Relaxed structures: KVS2O8

One point defect at a time was put into KVS2O8: O vacancy (site 1 of 3); O vacancy (site 3 of 3); Cu interstitial. The perfect cell has 36 atoms. Its lattice was held, and the atoms relaxed.

KVS2O8 (C2/m), spin-polarized, relaxed in r2SCAN:
{"group": "C2/m", "cell": {"a": 8.214, "b": 5.162, "c": 7.838, "beta": 94.22}, "sites": [["K", "2a", 0, 0, 0], ["O", "4i", 0.1868, 0.5, 0.1293], ["O", "4i", 0.2416, 0, 0.5612], ["O", "8j", 0.0227, 0.267, 0.3191], ["S", "4i", 0.1291, 0.5, 0.2991], ["V", "2c", 0, 0, 0.5]]}

KVS2O8 (C2/m), spin-polarized, relaxed in PBEsol:
{"group": "C2/m", "cell": {"a": 8.256, "b": 5.166, "c": 7.831, "beta": 94.07}, "sites": [["K", "2a", 0, 0, 0], ["O", "4i", 0.1904, 0.5, 0.1285], ["O", "4i", 0.2362, 0, 0.5597], ["O", "8j", 0.0281, 0.2657, 0.3209], ["S", "4i", 0.1335, 0.5, 0.2999], ["V", "2c", 0, 0, 0.5]]}

A neutral O vacancy (site 1 of 3) in KVS2O8 (C2/m), 36-atom cell, spin-polarized, relaxed in r2SCAN:
35
Lattice="-0.5794 0 7.8169 8.2135 0 0.0029 -4.1068 7.7427 -0.0015" pbc="T T T"
O 5.609 0 1.016
O 1.477 2.622 1.03
O -2.629 5.121 1.029
S 5.031 0 2.341
S 0.893 2.582 2.35
S 5 5.161 2.352
O 4.148 1.202 2.493
O 0.026 1.356 2.473
O 0.003 3.767 2.546
O 4.11 3.976 2.547
O 4.133 6.387 2.475
O 0.041 6.541 2.492
O 6.012 0 3.441
O 1.865 2.525 3.454
O -2.242 5.218 3.453
V -0.264 0 3.899
V 3.808 2.544 3.945
V -0.298 5.198 3.943
O 5.771 2.564 4.42
O 1.664 5.178 4.418
O 3.408 1.199 5.265
O -0.507 1.39 5.263
O 3.6 6.353 5.264
O -0.699 6.544 5.263
S 2.41 0 5.371
O -0.592 3.787 5.366
O 3.514 3.956 5.368
S -1.438 2.563 5.487
S 2.669 5.18 5.488
O 1.97 0 6.776
O 6.229 2.47 6.824
O 2.122 5.273 6.823
K 7.621 0 7.798
K 3.538 2.508 7.807
K -0.569 5.235 7.805

A neutral O vacancy (site 1 of 3) in KVS2O8 (C2/m), 36-atom cell, spin-polarized, relaxed in PBEsol:
35
Lattice="-0.5707 0 7.8106 8.2561 0 0.0152 -4.128 7.7495 -0.0076" pbc="T T T"
O 5.625 0 1.007
O 1.531 2.663 1.028
O -2.597 5.087 1.02
S 5.088 0 2.358
S 0.944 2.601 2.354
S 5.072 5.149 2.362
O 4.203 1.21 2.529
O 0.096 1.358 2.471
O 4.224 6.392 2.478
O 0.075 6.54 2.521
O 0.045 3.785 2.567
O 4.173 3.964 2.574
O 6.106 0 3.433
O 1.924 2.554 3.471
O -2.204 5.196 3.463
V -0.222 0 3.893
V -0.299 5.204 3.946
V 3.83 2.545 3.953
O 5.754 2.549 4.425
O 1.626 5.201 4.417
O 3.384 1.205 5.245
O -0.744 6.545 5.238
S 2.382 0 5.346
O -0.535 1.394 5.251
O -0.646 3.806 5.341
O 3.482 3.943 5.349
O 3.593 6.355 5.258
S -1.473 2.56 5.478
S 2.655 5.189 5.486
O 1.939 0 6.757
O 6.245 2.475 6.841
O 2.117 5.274 6.833
K 7.649 0 7.802
K 3.57 2.497 7.806
K -0.558 5.253 7.798

A neutral O vacancy (site 3 of 3) in KVS2O8 (C2/m), 36-atom cell, spin-polarized, relaxed in r2SCAN:
35
Lattice="-0.5794 0 7.8169 8.2135 0 0.0029 -4.1068 7.7427 -0.0015" pbc="T T T"
K 8.097 0 0.016
K 4.086 2.54 0.027
O -2.599 5.212 0.944
O 1.476 2.61 0.974
O 1.151 7.251 1.179
S 0.92 2.668 2.309
S 5.065 5.21 2.284
O 0.165 3.977 2.437
O -0.045 1.556 2.514
O 4.213 4.005 2.482
O 4.208 6.427 2.465
O 4.084 1.091 2.577
S 0.731 7.466 2.572
O -2.108 5.239 3.337
O 1.92 2.632 3.388
O 1.935 7.735 3.454
V -0.297 0.033 3.899
V 3.855 2.538 3.873
V -0.226 5.247 3.901
O 1.635 0.071 4.364
O 5.765 2.627 4.369
O 1.65 5.219 4.42
O -0.535 3.753 5.266
O 3.475 3.908 5.3
O 3.581 6.318 5.324
O -0.697 6.515 5.348
O 3.523 1.182 5.355
O -0.652 1.344 5.35
S 2.589 0.028 5.494
S -1.462 2.605 5.462
S 2.673 5.154 5.496
O 1.975 0.041 6.798
O 6.165 2.654 6.789
O 2.102 5.157 6.825
K -0.571 5.079 7.723

A neutral O vacancy (site 3 of 3) in KVS2O8 (C2/m), 36-atom cell, spin-polarized, relaxed in PBEsol:
35
Lattice="-0.5707 0 7.8106 8.2561 0 0.0152 -4.128 7.7495 -0.0076" pbc="T T T"
K 4.102 2.548 0.027
K 4.065 7.732 0.015
O -2.625 5.232 0.931
O 1.509 2.598 0.99
O 1.108 7.197 1.214
S 0.955 2.658 2.333
S 5.101 5.205 2.299
O 0.022 1.493 2.534
O 0.157 3.938 2.462
O 4.273 3.964 2.483
O 4.202 6.399 2.5
O 4.108 1.077 2.621
S 0.736 7.444 2.623
O -2.107 5.246 3.337
O 1.961 2.641 3.422
O 6.098 0.006 3.471
V -0.293 0.031 3.889
V 3.883 2.546 3.868
V -0.225 5.272 3.901
O 5.779 2.609 4.345
O 1.628 0.055 4.35
O 1.663 5.22 4.402
O 3.502 1.237 5.337
O -0.632 1.376 5.309
O -0.592 3.803 5.252
O 3.549 3.957 5.256
O 3.579 6.384 5.303
O -0.68 6.559 5.341
S -1.485 2.613 5.436
S 2.592 0.048 5.482
S 2.697 5.175 5.469
O 1.985 0.066 6.8
O 6.188 2.636 6.785
O 2.153 5.162 6.817
K -0.558 5.075 7.721

A neutral Cu interstitial in KVS2O8 (C2/m), 36-atom cell, spin-polarized, relaxed in r2SCAN:
37
Lattice="-0.5794 0 7.8169 8.2135 0 0.0029 -4.1068 7.7427 -0.0015" pbc="T T T"
K 4.028 2.54 0.05
K 7.863 0.504 0.114
K 0.178 5.139 0.067
O 5.457 0.055 0.988
O 1.448 2.585 1.042
O -2.609 5.143 0.958
S 4.924 0.049 2.34
S 4.964 5.211 2.302
S 0.864 2.637 2.371
O 4.073 4.033 2.447
O 4.145 6.448 2.385
O 4.051 1.253 2.504
O -0.063 1.482 2.544
O 0.025 3.872 2.469
O -0.06 6.593 2.494
O 5.931 0.045 3.401
O -2.258 5.199 3.37
O 1.829 2.636 3.473
V 7.894 0.041 3.934
V 3.786 2.612 3.933
V -0.295 5.205 3.912
O 1.658 0.021 4.387
O 5.743 2.659 4.394
O 1.696 5.276 4.43
O -0.565 3.803 5.321
O 3.462 1.218 5.44
O -0.681 1.399 5.404
O 3.452 3.933 5.416
O -0.61 6.554 5.374
S 2.61 0.006 5.495
S -1.501 2.647 5.491
O 3.605 6.328 5.463
S 2.617 5.159 5.553
O 6.11 2.732 6.816
O -2.158 7.679 6.813
O 2.011 5.182 6.867
Cu -3.413 6.003 7.068

A neutral Cu interstitial in KVS2O8 (C2/m), 36-atom cell, spin-polarized, relaxed in PBEsol:
37
Lattice="-0.5707 0 7.8106 8.2561 0 0.0152 -4.128 7.7495 -0.0076" pbc="T T T"
K 7.917 0.561 0.144
K 4.054 2.534 0.06
K 0.152 5.155 0.059
O -2.641 5.184 0.924
O 5.529 0.076 0.994
O 1.482 2.554 1.044
S 5.009 5.222 2.309
S 4.996 0.053 2.353
S 0.905 2.629 2.383
O 4.173 6.453 2.431
O 4.111 1.254 2.53
O 0.07 3.876 2.467
O 4.136 4.02 2.459
O -0.001 6.586 2.487
O -0.031 1.471 2.575
O -2.215 5.204 3.337
O 6.008 0.043 3.426
O 1.88 2.636 3.49
V 3.812 2.613 3.942
V -0.277 5.21 3.895
V 7.937 0.039 3.958
O 1.63 0.009 4.373
O 5.747 2.66 4.392
O 1.693 5.282 4.421
O -0.582 3.81 5.29
O -0.623 6.559 5.337
O 3.438 1.231 5.427
O -0.704 1.39 5.384
O 3.463 3.933 5.415
S -1.521 2.652 5.474
O 3.602 6.346 5.478
S -1.527 7.746 5.474
S 2.611 5.156 5.557
O 6.148 2.736 6.827
O -2.177 7.66 6.808
O 1.993 5.168 6.874
Cu -3.495 6.03 7.049
